Relaxed structures: Fm-3m KF(100) on Pa-3 SrN2O6(110)

6 cells of KF(100) on 1 of SrN2O6(110), with [011] along [001]; the film is strained by +3.0% and −2.9% in the plane and +0.2% along its normal. The learned potential PET-MAD placed the film on the substrate, for up to three pairs of terminations. DFT then relaxed up to 6 Å on each side of the interface, with the rest of the substrate held and the rest of the film rigid, and the same atoms of each slab alone.

The strained slab of Fm-3m KF(100) alone (42 F and 42 K atoms), relaxed in r2SCAN+rVV10:
84
Lattice="7.684 0 0 0 10.8668 0 0 0 30.24" pbc="T T F"
K 1.379 0.834 7.186
K 5.221 0.834 7.186
F 3.3 2.645 7.205
F 7.142 2.645 7.205
K 1.379 4.456 7.186
K 5.221 4.456 7.186
F 3.3 6.267 7.205
F 7.142 6.267 7.205
K 1.379 8.078 7.186
K 5.221 8.078 7.186
F 3.3 9.889 7.205
F 7.142 9.889 7.205
F 1.379 0.834 9.826
F 5.221 0.834 9.826
K 3.3 2.645 9.835
K 7.142 2.645 9.835
F 1.379 4.457 9.826
F 5.221 4.457 9.826
K 3.3 6.267 9.835
K 7.142 6.267 9.835
F 1.379 8.079 9.826
F 5.221 8.079 9.826
K 3.3 9.889 9.835
K 7.142 9.889 9.835
K 1.379 0.833 12.477
K 5.221 0.833 12.477
F 3.3 2.644 12.477
F 7.142 2.644 12.477
K 1.379 4.455 12.477
K 5.221 4.455 12.477
F 3.3 6.267 12.477
F 7.142 6.267 12.477
K 1.379 8.078 12.477
K 5.221 8.078 12.477
F 3.3 9.889 12.477
F 7.142 9.889 12.477
F 1.379 0.833 15.12
F 5.221 0.833 15.12
K 3.3 2.644 15.12
K 7.142 2.644 15.12
F 1.379 4.455 15.12
F 5.221 4.455 15.12
K 3.3 6.267 15.12
K 7.142 6.267 15.12
F 1.379 8.078 15.12
F 5.221 8.078 15.12
K 3.3 9.889 15.12
K 7.142 9.889 15.12
K 1.379 0.833 17.763
K 5.221 0.833 17.763
F 3.3 2.644 17.763
F 7.142 2.644 17.763
K 1.379 4.455 17.763
K 5.221 4.455 17.763
F 3.3 6.267 17.763
F 7.142 6.267 17.763
K 1.379 8.078 17.763
K 5.221 8.078 17.763
F 3.3 9.889 17.763
F 7.142 9.889 17.763
F 1.382 0.839 20.421
F 5.224 0.839 20.421
K 3.31 2.652 20.408
K 7.152 2.652 20.408
F 1.382 4.461 20.421
F 5.224 4.461 20.421
K 3.31 6.275 20.408
K 7.152 6.275 20.408
F 1.382 8.083 20.421
F 5.224 8.083 20.421
K 3.31 9.897 20.408
K 7.152 9.897 20.408
F 3.301 2.643 23.03
F 7.143 2.643 23.03
F 3.301 6.266 23.03
F 7.143 6.266 23.03
F 3.301 9.888 23.03
F 7.143 9.888 23.03
K 1.38 0.833 23.054
K 5.222 0.833 23.054
K 1.38 4.455 23.054
K 5.222 4.455 23.054
K 1.38 8.078 23.054
K 5.222 8.078 23.054
